Relaxed structures: amorphous SiO2/HfO2 with an oxide layer of 75% Sc and 25% Ce

Each slab has the added oxide between SiO2 below and HfO2 above. Learned potentials melted, quenched and relaxed it. DFT then relaxed only its middle, for up to 12 steps.

A slab (Ce2Hf24O109Sc6Si24), relaxed in r2SCAN:
165
Lattice="10.5 0 0 0 10.5 0 0 0 29" pbc="T T F"
O 4.05 3.231 5.217
O 6.595 4.036 5.289
O 1.349 4.02 5.469
O 7.47 6.649 5.48
O 6.12 1.372 5.626
O 5.039 7.69 5.635
O 3.249 5.728 5.699
Si 5.555 2.891 5.801
O 6.96 9.418 5.836
Si 2.902 4.169 5.949
O 9.084 4.483 5.888
Si 7.578 5.099 6.054
Si 6.583 7.89 6.116
O 8.576 0.774 6.308
Si 0.034 3.964 6.454
Si 3.808 7.034 6.464
Si 7.029 0.372 6.562
O 2.605 8.134 6.573
O 0.008 2.388 6.841
O 0.534 10.145 6.806
Si 9.966 0.881 7.118
O 5.448 2.96 7.408
O 2.979 3.756 7.541
Si 1.488 8.949 7.459
O 0.316 5.029 7.645
O 6.995 5.216 7.589
O 6.71 7.757 7.74
O 4.504 6.445 7.838
O 0.514 7.755 8.015
O 6.599 0.377 8.187
Si 6.077 6.374 8.307
Si 4.164 3.02 8.365
O 2.411 9.719 8.545
O 9.461 0.794 8.648
Si 0.559 6.25 8.656
O 3.743 1.508 8.773
Si 7.881 0.927 9.195
O 2.085 6.001 9.17
O 7.768 2.538 9.523
Si 2.804 0.413 9.554
O 4.169 4.051 9.646
O 9.885 6.194 9.726
O 6.289 6.386 9.867
O 1.519 1.133 10.12
Si 3.003 5.113 10.189
Sc 8.137 6.499 10.481
O 7.675 0.185 10.648
Si 8.327 3.16 10.928
O 3.549 10.191 10.918
O 1.98 4.264 11.107
O 3.712 6.272 11.093
O 9.913 2.976 11.194
O 8.145 4.707 11.305
Sc 1.337 2.479 11.482
O 0.958 7.265 11.916
Si 7.15 0.844 12.066
O 5.545 0.905 12.091
O 7.571 2.383 12.122
O 8.831 7.244 12.141
Ce 3.049 7.841 12.245
Si 4.043 0.411 12.355
O 2.947 1.571 12.692
Ce 10.046 4.833 12.778
Si 10.198 7.801 12.796
O 10.071 9.402 12.986
O 7.793 0.151 13.379
O 0.899 3.27 13.422
O 4.148 9.805 13.539
O 4.048 6.647 13.775
O 1.888 8.387 14.03
Si 9.108 10.046 14.129
O 8.757 4.237 14.206
O 10.202 6.87 14.173
Sc 2.346 2.462 14.465
O 10.11 0.607 14.887
O 3.425 4.185 14.869
Si 3.674 5.785 15.032
O 8.615 8.972 15.196
O 3.979 1.547 15.496
Si 1.981 8.046 15.562
Sc 4.564 10.092 15.644
O 2.37 6.423 15.817
O 7.438 6.244 15.969
Hf 9.379 7.305 16.044
O 4.903 5.809 16.136
O 5.925 8.503 16.104
O 1.249 2.258 16.219
Hf 8.358 4.277 16.15
Si 10.324 1.421 16.269
Sc 4.57 3.232 16.288
O 3.01 9.062 16.321
O 9.028 2.339 16.488
O 6.476 3.143 16.527
Si 6.061 6.925 16.506
O 0.694 8.249 16.538
O 9.867 5.43 16.589
O 5.551 0.214 17.652
O 0.175 0.648 17.683
O 3.363 3.68 17.896
O 8.638 7.951 17.852
O 8.113 0.293 18.11
Hf 7.168 2.068 18.146
O 6.092 7.153 18.123
Sc 2.009 5.587 18.196
O 3.272 7.288 18.209
Hf 6.883 9.149 18.187
O 2.777 0.329 18.274
O 8.137 3.861 18.267
Hf 1.697 2.141 18.435
Hf 1.922 8.853 18.396
O 0.773 4.033 18.613
O 0.795 6.959 18.851
O 5.541 2.184 19.346
Hf 4.346 0.331 19.515
Hf 9.574 0.325 19.567
Hf 9.556 3.785 19.643
Hf 9.543 7.479 19.605
O 0.317 9.259 19.599
Hf 4.396 3.877 19.725
Hf 4.618 7.167 19.659
O 5.553 9.109 19.696
O 5.57 5.395 19.821
O 0.302 1.943 19.857
O 8.269 2.063 20.035
O 3.056 2.115 20.084
O 3.005 5.474 20.05
O 8.829 5.638 20.094
O 3.073 9.074 20.091
O 8.236 9.111 20.083
O 4.233 0.333 21.748
O 9.481 0.334 21.741
O 4.23 3.829 21.749
O 9.479 3.831 21.744
O 4.228 7.327 21.742
O 9.477 7.329 21.737
O 1.703 0.332 21.942
O 6.95 0.329 21.939
O 1.7 3.83 21.943
O 6.949 3.828 21.941
O 1.696 7.33 21.932
O 6.948 7.329 21.931
Hf 2.817 2.082 22.233
Hf 8.065 2.079 22.226
Hf 2.814 5.582 22.226
Hf 8.064 5.58 22.22
Hf 2.814 9.079 22.224
Hf 8.064 9.079 22.218
Hf 0.227 0.329 23.329
Hf 5.478 0.327 23.333
Hf 0.225 3.83 23.332
Hf 5.477 3.828 23.334
Hf 0.225 7.329 23.324
Hf 5.477 7.327 23.326
O 4.179 2.082 23.712
O 9.428 2.082 23.703
O 4.178 5.583 23.704
O 6.622 5.58 23.748
O 9.427 5.585 23.699
O 1.371 9.077 23.748
O 4.18 9.078 23.699
O 6.623 9.075 23.748
O 9.429 9.081 23.694
O 1.37 2.08 23.756
O 6.622 2.076 23.752
O 1.369 5.583 23.75

A slab (Ce2Hf24O109Sc6Si24), relaxed in r2SCAN:
165
Lattice="10.5 0 0 0 10.5 0 0 0 29" pbc="T T F"
O 5.556 5.339 5.333
O 2.915 6.08 5.36
O 3.831 10.454 5.372
O 4.749 7.971 5.454
O 6.627 9.704 5.476
O 1.243 9.675 5.607
Si 4.431 6.442 5.838
O 7.293 3.114 5.885
O 9.223 9.119 5.875
Si 5.069 9.499 5.912
O 1.045 4.351 5.994
O 0.517 7.113 5.992
Si 2.395 0.167 6.171
O 1.891 1.73 6.226
Si 1.555 5.878 6.249
O 9.864 2.401 6.297
Si 6.113 4.17 6.332
Si 0.204 8.68 6.384
Si 7.862 9.688 6.553
Si 0.844 2.901 6.73
O 4.822 3.277 6.804
Si 8.362 2.306 6.863
O 8.015 0.734 7.042
O 4.457 6.346 7.453
O 5.171 9.845 7.511
O 6.718 4.893 7.67
O 2.683 10.059 7.657
O 1.917 5.953 7.831
O 7.599 8.615 7.768
O 0.293 8.938 7.991
O 8.348 3.036 8.334
O 0.941 3.118 8.344
Si 4.509 2.993 8.383
Si 3.371 5.82 8.515
Si 4.021 10.445 8.493
O 3.85 1.557 8.582
Si 7.117 3.914 8.914
O 3.652 4.265 8.933
O 5.902 2.893 9.202
Si 8.172 8.231 9.215
O 8.874 6.715 9.263
Si 0.321 9.277 9.557
O 0.892 0.276 9.837
Si 0.955 3.484 9.914
O 3.508 6.632 9.873
O 9.199 9.28 9.9
O 4.243 9.867 9.989
O 7.236 4.82 10.215
O 6.969 7.718 10.258
Si 7.786 6.31 10.45
O 1.255 8.302 10.37
O 9.908 3.236 10.589
O 1.147 4.982 10.576
O 1.893 2.462 10.739
Si 1.449 0.965 11.192
Sc 2.348 7.03 11.316
O 7.839 1.725 11.613
Si 4.188 10.046 11.615
Si 9.346 2.226 11.819
O 2.709 0.225 11.878
O 8.496 6.119 11.867
Hf 10.113 5.091 11.97
O 0.041 1.12 12.091
O 5.481 0.35 12.155
O 4.053 8.533 12.343
O 0.492 7.025 12.495
Si 6.857 1.03 12.829
O 9.429 3.383 12.972
O 3.469 6.145 13.084
O 7.863 10.451 13.441
Si 4.399 7.408 13.565
O 2.812 2.467 13.739
O 6.002 7.122 13.747
O 6.469 2.183 13.889
O 10.458 5.307 13.958
Si 10.4 6.941 14.008
Sc 2.98 4.307 14.314
O 8.832 7.348 14.3
Sc 9.593 10.483 14.411
O 1.15 10.224 14.525
O 7.489 5.046 14.59
Si 7.318 6.652 14.666
O 10.274 1.785 14.945
O 3.798 7.904 15.007
Hf 9.815 3.732 15.148
Hf 1.88 1.677 15.234
O 0.755 7.541 15.205
Sc 6.483 3.432 15.398
O 1.397 3.722 15.429
O 4.46 4.038 15.562
O 3.263 0.206 15.805
Hf 2.132 9.012 15.751
O 9.103 9.829 16.143
O 7.122 7.196 16.181
O 8.285 3.208 16.393
O 10.081 5.237 16.637
Ce 9.421 7.317 17.149
Ce 4.818 7.285 17.238
O 2.749 2.228 17.25
O 5.464 2.174 17.423
O 0.778 9.261 17.396
O 5.742 5.218 17.504
O 3.112 5.702 17.49
O 3.209 8.774 17.532
O 5.708 9.329 17.488
Sc 4.156 0.373 17.596
O 0.006 2.007 17.73
Hf 4.082 3.831 17.659
Hf 9.642 0.136 17.869
Sc 9.414 3.951 18.111
O 8.541 5.916 18.526
O 8.669 8.76 18.564
O 7.882 0.643 18.704
Hf 1.565 2.112 19.045
O 2.768 0.368 19.096
Hf 6.558 2.082 19.125
Hf 6.818 9.291 19.109
Hf 6.801 5.362 19.186
Hf 1.949 5.751 19.229
O 0.49 7.213 19.207
Hf 1.858 8.994 19.159
O 7.868 3.575 19.278
O 2.768 3.802 19.251
O 5.972 7.329 19.348
O 0.273 0.175 19.619
O 5.477 0.347 19.624
O 5.341 3.793 19.587
O 0.287 3.892 19.585
O 3.03 7.329 19.65
O 1.402 2.051 21.248
O 6.652 2.051 21.246
O 1.403 5.551 21.25
O 6.653 5.553 21.248
O 6.653 9.049 21.248
O 1.406 9.046 21.253
O 9.374 2.05 21.44
O 4.125 2.059 21.442
O 4.124 5.562 21.444
O 9.375 5.554 21.444
O 4.125 9.056 21.443
O 9.377 9.051 21.443
Hf 5.24 0.307 21.729
Hf 10.491 0.302 21.73
Hf 5.24 3.81 21.73
Hf 10.49 3.802 21.73
Hf 5.242 7.308 21.732
Hf 10.494 7.303 21.735
Hf 2.655 2.057 22.832
Hf 7.902 2.05 22.83
Hf 2.655 5.558 22.836
Hf 7.905 5.552 22.833
Hf 2.657 9.055 22.837
Hf 7.906 9.051 22.833
O 1.359 0.307 23.205
O 6.607 0.305 23.204
O 1.359 3.808 23.206
O 6.609 3.806 23.204
O 1.363 7.302 23.211
O 6.613 7.303 23.206
O 3.801 0.309 23.254
O 9.05 0.301 23.255
O 3.801 3.809 23.256
O 9.05 3.799 23.253
O 3.807 7.31 23.263
O 9.055 7.303 23.261

A slab (Ce2Hf24O109Sc6Si24), relaxed in r2SCAN:
165
Lattice="10.5 0 0 0 10.5 0 0 0 29" pbc="T T F"
O 7.792 6.409 5.333
O 9.318 0.576 5.447
O 5.131 6.697 5.441
O 4.4 3.028 5.524
O 6.5 4.325 5.486
O 0.735 9.336 5.471
O 9.634 3.344 5.617
O 1.735 3.892 5.709
O 2.828 7.731 5.73
O 7.236 1.981 5.772
O 10.344 5.91 5.824
Si 6.416 5.857 5.908
Si 8.843 1.992 6.107
Si 5.953 2.95 6.088
O 9.013 8.357 6.087
Si 0.259 4.372 6.228
Si 9.833 9.723 6.183
Si 9.035 6.769 6.289
Si 2.049 9.017 6.328
Si 3.193 3.701 6.437
O 2.794 10.474 6.436
Si 3.943 6.858 6.544
O 3.531 5.275 6.918
O 6.294 5.914 7.537
O 3.059 2.506 7.559
O 9.304 1.963 7.676
O 5.747 2.725 7.677
Si 2.815 0.906 7.788
O 4.352 7.884 7.78
O 1.593 8.544 7.811
O 9.842 10.011 7.783
O 0.318 4.396 7.855
O 8.743 6.346 7.861
Si 10.226 0.905 8.51
O 1.346 0.961 8.479
Si 7.461 5.685 8.639
O 3.918 0.04 8.674
O 7.516 4.09 8.956
Si 4.199 8.949 9.007
Si 6.479 2.84 9.133
O 1.5 6.312 9.184
Si 0.579 4.976 9.324
Si 1.605 7.912 9.316
O 7.14 1.414 9.516
O 5.552 8.835 9.835
O 7.251 6.682 9.916
O 3.025 8.366 9.946
O 8.012 9.339 9.916
O 9.647 0.88 10.023
O 1.373 3.736 9.988
O 9.784 5.351 10.222
Si 8.121 0.413 10.349
O 5.539 3.24 10.385
Si 6.925 8.229 10.361
O 0.543 8.46 10.425
Si 1.892 3.32 11.445
O 3.371 3.934 11.604
Si 4.962 4.015 11.699
O 1.752 1.79 11.835
O 5.4 5.569 11.782
O 7.76 0.454 11.931
O 6.879 8.096 11.976
Si 0.582 8.258 12.043
Ce 8.943 5.648 12.174
O 8.462 3.63 12.279
O 1.033 6.707 12.315
O 1.008 4.182 12.526
O 9.585 8.318 12.625
O 1.62 9.241 12.825
O 4.081 8.095 12.99
O 5.437 3.339 13.104
Hf 5.637 6.933 13.184
Ce 7.374 2.25 13.4
Si 1.306 5.509 13.401
Sc 8.045 9.364 13.352
Sc 1.794 1.267 13.716
O 7.578 5.956 13.708
Si 3.002 9.009 13.733
O 3.483 0.027 13.967
O 2.704 5.665 14.143
O 0.008 5.493 14.38
O 8.621 0.345 14.5
O 3.1 2.444 14.533
O 6.842 8.254 14.609
O 6.203 1.091 14.96
Sc 3.957 4.14 14.996
O 5.29 5.929 15.05
O 0.377 2.501 15.053
O 2.631 8.361 15.169
O 8.168 2.977 15.343
O 1.188 0.132 15.529
Sc 4.329 1.145 15.547
Hf 9.684 4.23 15.794
Hf 7.053 6.649 15.766
Sc 2.525 6.624 16.184
Hf 7.826 1.012 16.274
Si 0.549 1.443 16.256
O 8.652 5.788 16.415
O 4.79 2.995 16.465
O 2.628 4.652 16.475
Sc 2.051 9.468 16.934
O 4.004 10.204 17.006
O 9.728 1.079 17.142
O 1.007 7.655 17.089
O 1.617 1.756 17.457
O 0.012 3.902 17.505
O 6.734 7.569 17.541
O 3.773 7.482 17.641
O 7.044 10.179 17.559
O 7.089 2.206 17.766
Hf 5.337 9.046 18.046
Hf 5.585 3.5 18.224
Hf 1.879 3.846 18.203
O 6.848 4.957 18.519
O 0.767 9.723 18.698
O 3.889 4.496 18.86
O 1.582 5.742 18.881
Hf 0.495 7.588 19.001
Hf 0.315 1.127 19.242
Hf 7.245 6.641 19.303
Hf 7.009 0.945 19.396
Hf 3.536 6.41 19.387
O 9.042 7.502 19.66
O 5.611 10.029 19.652
O 8.973 1.635 19.753
O 5.622 2.35 19.83
O 1.66 2.543 19.801
O 5.42 7.387 19.761
O 2.212 7.885 19.914
O 0.242 1.083 21.491
O 3.74 1.085 21.491
O 7.24 1.085 21.493
O 0.242 6.335 21.483
O 3.743 6.336 21.483
O 7.244 6.336 21.485
O 0.242 3.61 21.681
O 3.739 3.61 21.678
O 7.241 3.612 21.681
O 0.242 8.862 21.681
O 3.747 8.863 21.68
O 7.245 8.865 21.677
Hf 1.99 2.493 21.973
Hf 5.49 2.496 21.971
Hf 8.991 2.495 21.972
Hf 1.994 7.747 21.964
Hf 5.495 7.747 21.964
Hf 8.992 7.747 21.967
Hf 0.243 5.083 23.068
Hf 3.741 5.083 23.067
Hf 7.242 5.084 23.068
Hf 0.243 10.33 23.075
Hf 3.745 10.331 23.074
Hf 7.244 10.331 23.074
O 1.99 1.124 23.449
O 5.487 1.128 23.447
O 8.994 1.126 23.447
O 1.991 6.376 23.436
O 5.492 6.379 23.438
O 8.995 6.377 23.44
O 1.993 3.934 23.498
O 5.49 3.938 23.492
O 8.991 3.936 23.496
O 1.995 9.181 23.494
O 5.497 9.184 23.496
O 8.991 9.182 23.499

A slab (Ce2Hf24O109Sc6Si24), relaxed in r2SCAN:
165
Lattice="10.5 0 0 0 10.5 0 0 0 29" pbc="T T F"
O 3.676 7.601 5.248
O 3.082 10.198 5.382
O 2.122 2.226 5.545
O 2.661 4.949 5.538
O 5.307 5.463 5.463
O 0.123 4.007 5.74
Si 3.829 6.07 5.845
O 5.762 9.239 5.755
Si 4.127 9.036 5.927
O 0.396 0.261 5.973
O 7.866 4.524 5.997
O 7.292 7.121 5.988
Si 1.979 0.696 6.12
O 8.884 2.026 6.098
Si 1.704 3.715 6.101
O 8.358 9.813 6.052
Si 6.698 5.622 6.344
Si 9.169 3.607 6.422
Si 7.172 8.71 6.421
Si 9.377 0.523 6.55
O 3.804 6.419 7.428
O 4.008 9.13 7.544
O 2.336 0.606 7.715
O 1.901 3.538 7.704
O 6.119 5.39 7.896
O 9.402 3.874 8.007
O 7.287 8.563 8.055
O 9.405 0.626 8.177
O 8.967 6.445 8.291
Si 3.455 10.267 8.539
Si 4.685 5.792 8.619
Si 9.754 5.168 8.912
O 0.86 5.498 8.964
Si 8.414 7.812 8.965
O 4.608 0.813 9.062
Si 1.947 4.293 9.104
O 9.686 8.805 9.197
O 3.506 4.766 9.309
Si 9.395 10.37 9.634
O 2.739 9.688 9.842
O 5.177 6.603 9.924
O 1.241 3.247 10.253
O 0.092 0.738 10.377
O 6.348 2.177 10.442
Si 4.907 1.441 10.53
O 9.453 5.151 10.478
O 7.977 7.269 10.495
O 8.099 10.237 10.597
O 8.928 2.682 10.738
Si 10.481 2.261 10.906
O 3.84 2.468 11.12
Si 7.433 2.995 11.311
O 7.148 4.62 11.295
Si 8.267 5.842 11.337
Si 3.401 9.623 11.306
O 4.733 0.073 11.466
Si 5.002 6.983 11.503
O 3.873 8.125 11.505
Sc 7.477 9.146 12.165
Sc 2.417 3.031 12.299
O 6.288 7.492 12.297
O 4.268 5.812 12.389
O 2.202 9.885 12.36
O 0.442 2.384 12.454
O 7.303 2.427 12.831
O 8.829 6.04 12.836
O 9.185 9.09 13.111
O 1.99 4.798 13.156
Si 3.02 6.005 13.419
O 2.311 7.463 13.546
Si 2.247 9.07 13.769
O 6.444 9.974 13.831
O 2.513 2.021 14.02
Sc 0.448 2.246 14.512
O 3.626 9.582 14.461
Si 9.764 9.659 14.478
O 9.527 0.792 14.607
O 0.918 9.458 14.631
Hf 9.206 5.4 14.673
Ce 7.356 1.835 14.82
O 7.147 4.509 14.75
O 9.468 3.453 14.935
O 3.645 5.738 14.946
Si 5.225 9.712 14.896
O 0.47 5.932 15.511
O 5.207 0.713 15.604
Sc 3.561 1.947 15.662
O 8.967 9.031 15.731
Ce 6.035 5.749 15.77
O 5.42 8.395 15.852
O 8.19 6.516 15.993
O 4.824 3.438 16.114
O 1.655 3.228 16.151
Hf 2.15 5.265 16.182
O 7.457 2.019 16.883
Hf 8.297 8.149 17.354
O 2.699 6.757 17.483
O 6.425 6.906 17.684
O 3.205 1.792 17.769
O 10.241 1.713 17.885
O 6.684 4.309 17.925
O 3.21 9.483 17.907
O 6.843 9.474 17.883
O 3.108 4.349 17.99
O 10.252 4.324 17.956
Sc 5.004 8.405 17.959
O 10.159 9.102 18.043
Hf 4.896 3.179 18.134
Hf 8.606 2.992 18.176
Sc 1.53 8.356 18.203
Hf 1.407 2.894 18.265
O 8.591 6.759 18.978
O 5.239 1.529 19.204
Hf 10.179 0.19 19.383
Hf 3.28 0.351 19.362
Hf 6.639 5.732 19.374
Hf 3.083 5.776 19.444
Hf 6.794 0.191 19.48
O 8.342 1.546 19.504
Hf 10.137 5.595 19.517
O 1.257 6.809 19.528
O 4.771 6.848 19.454
O 1.511 1.444 19.646
O 1.435 4.238 19.916
O 4.936 4.334 19.859
O 8.418 4.313 19.894
O 1.497 9.524 19.881
O 4.987 9.569 19.868
O 8.479 9.557 19.977
O 6.697 0.197 21.544
O 10.188 0.196 21.547
O 3.197 0.194 21.55
O 3.199 5.445 21.555
O 6.701 5.448 21.556
O 10.19 5.446 21.558
O 3.201 2.917 21.743
O 6.698 2.919 21.748
O 10.197 2.92 21.746
O 3.2 8.166 21.746
O 6.703 8.166 21.749
O 10.199 8.166 21.746
Hf 1.45 4.033 22.035
Hf 4.95 4.033 22.037
Hf 8.448 4.036 22.04
Hf 1.449 9.281 22.031
Hf 4.952 9.28 22.03
Hf 8.45 9.282 22.03
Hf 3.199 1.444 23.133
Hf 6.698 1.442 23.133
Hf 10.196 1.445 23.132
Hf 3.2 6.696 23.138
Hf 6.702 6.695 23.143
Hf 10.199 6.697 23.142
O 1.442 0.149 23.503
O 4.951 0.146 23.503
O 8.444 0.149 23.504
O 1.451 5.399 23.51
O 4.95 5.398 23.512
O 8.447 5.399 23.52
O 1.45 2.589 23.555
O 4.947 2.588 23.562
O 8.447 2.591 23.562
O 1.45 7.842 23.561
O 4.95 7.841 23.56
O 8.452 7.844 23.565

A slab (Ce2Hf24O109Sc6Si24), relaxed in r2SCAN:
165
Lattice="10.5 0 0 0 10.5 0 0 0 29" pbc="T T F"
O 2.317 4.683 5.251
O 4.77 3.497 5.444
O 10.159 4.002 5.413
O 4.715 6.122 5.522
O 7.372 3.883 5.803
Si 3.841 4.795 5.843
O 1.594 2.268 6.025
Si 1.159 3.825 6.04
O 6.919 7.622 6.055
O 6.469 1.469 6.277
Si 6.066 3.047 6.328
O 2.811 0.039 6.397
Si 8.874 3.632 6.365
O 8.157 9.908 6.398
Si 5.41 7.195 6.532
O 4.389 8.449 6.6
O 8.982 2.022 6.658
O 9.612 7.793 6.812
Si 8.081 8.376 6.939
Si 7.846 0.887 6.954
Si 2.26 1.358 7.174
Si 3.17 9.232 7.291
O 3.602 4.779 7.443
O 1.856 8.238 7.457
O 1.033 4.197 7.626
O 8.996 4.578 7.688
O 5.712 3.369 7.899
Si 0.318 7.854 7.933
O 3.384 2.216 7.986
O 5.585 6.609 8.047
O 1.217 0.791 8.276
Si 4.162 3.597 8.385
O 7.768 0.681 8.54
Si 10.361 4.846 8.54
O 7.567 8.204 8.499
O 0.245 6.421 8.706
O 3.718 9.927 8.667
O 10.392 9.069 8.909
Si 6.659 7.011 9.221
O 7.496 3.008 9.469
O 5.3 1.221 9.593
Si 0.815 10.387 9.557
Si 6.925 1.5 9.686
O 7.476 5.665 9.816
O 3.937 4.012 9.898
Si 4.057 0.177 10.029
O 9.819 4.312 9.989
Si 8.173 4.249 10.249
O 2.295 0.089 10.441
O 5.847 7.535 10.481
O 10.331 0.466 10.704
O 7.348 1.183 11.228
Si 3.729 4.351 11.46
O 4.504 10.277 11.5
O 2.821 5.694 11.652
O 7.918 3.761 11.81
O 5.176 4.581 12.175
Sc 5.896 6.534 12.152
Si 10.3 0.563 12.328
O 3.184 3.049 12.256
O 2.178 8.309 12.291
Si 7.884 2.221 12.363
Sc 2.851 10.124 12.531
O 7.746 6.589 12.713
Si 2.869 6.937 12.749
O 9.391 1.822 12.765
O 9.654 9.691 12.929
O 1.203 0.723 13.094
O 4.385 7.215 13.21
O 6.943 2.002 13.696
Ce 4.677 2.763 13.838
O 9.71 5.04 13.758
Si 8.636 6.223 13.958
O 1.995 6.421 14.061
O 3.512 0.904 14.214
Si 9.804 9.173 14.448
O 9.304 7.637 14.516
Hf 0.908 4.622 14.695
O 2.942 3.983 14.945
O 0.813 9.199 15.077
O 5.373 4.53 15.266
O 7.695 5.977 15.288
O 8.739 9.941 15.409
Ce 1.814 0.872 15.528
O 0.596 2.764 15.479
Hf 7.126 0.874 15.636
O 6.204 9.497 15.727
O 5.464 2.059 15.924
Hf 2.066 7.597 15.864
Si 3.938 4.734 16.003
O 0.554 5.912 16.04
Sc 7.341 4.126 16.133
Sc 7.691 7.987 16.089
O 3.298 9.155 16.125
O 8.354 2.319 16.213
O 3.654 6.282 16.388
O 3.791 3.95 17.443
Hf 4.955 9.464 17.354
O 1.081 1.1 17.531
Sc 10.087 2.729 17.486
O 8.878 4.531 17.489
O 8.934 7.545 17.539
O 6.545 0.667 17.7
O 1.287 7.571 17.701
O 6.383 7.761 17.668
O 6.314 4.192 17.854
O 3.859 0.597 17.976
O 0.905 4.229 17.956
Hf 5.072 2.357 18.13
Hf 10.278 6.039 18.052
Sc 5.015 6.252 18.342
O 4.051 8.131 18.564
O 8.767 2.394 19.07
Hf 2.192 0.892 19.288
Hf 2.336 4.164 19.337
Hf 7.745 4.253 19.335
Hf 7.755 7.845 19.314
O 8.842 9.554 19.317
Hf 7.699 0.612 19.432
Hf 2.332 7.661 19.414
O 3.56 2.531 19.486
O 3.477 5.836 19.465
O 8.844 5.994 19.58
O 6.279 2.449 19.79
O 0.993 6.046 19.804
O 6.332 6.014 19.806
O 1.543 9.529 19.777
O 6.317 9.493 19.808
O 1.054 2.459 19.858
O 2.247 0.74 21.465
O 7.498 0.733 21.473
O 2.245 4.242 21.469
O 7.496 4.239 21.473
O 2.24 7.749 21.467
O 7.492 7.738 21.471
O 4.972 0.74 21.666
O 10.221 0.741 21.66
O 4.972 4.24 21.666
O 10.22 4.242 21.661
O 4.967 7.74 21.663
O 10.216 7.743 21.661
Hf 0.836 9.492 21.949
Hf 0.837 2.491 21.95
Hf 6.087 2.489 21.959
Hf 0.834 5.994 21.952
Hf 6.084 5.992 21.957
Hf 6.086 9.49 21.956
Hf 3.5 0.739 23.051
Hf 8.755 0.737 23.052
Hf 3.5 4.239 23.053
Hf 8.752 4.239 23.054
Hf 3.497 7.742 23.052
Hf 8.75 7.74 23.053
O 2.208 2.493 23.422
O 7.461 2.492 23.428
O 2.205 5.996 23.423
O 7.458 5.992 23.427
O 2.208 9.496 23.423
O 7.458 9.489 23.429
O 4.649 2.489 23.479
O 9.901 2.489 23.474
O 4.646 5.991 23.479
O 9.899 5.991 23.476
O 4.648 9.488 23.479
O 9.901 9.491 23.476
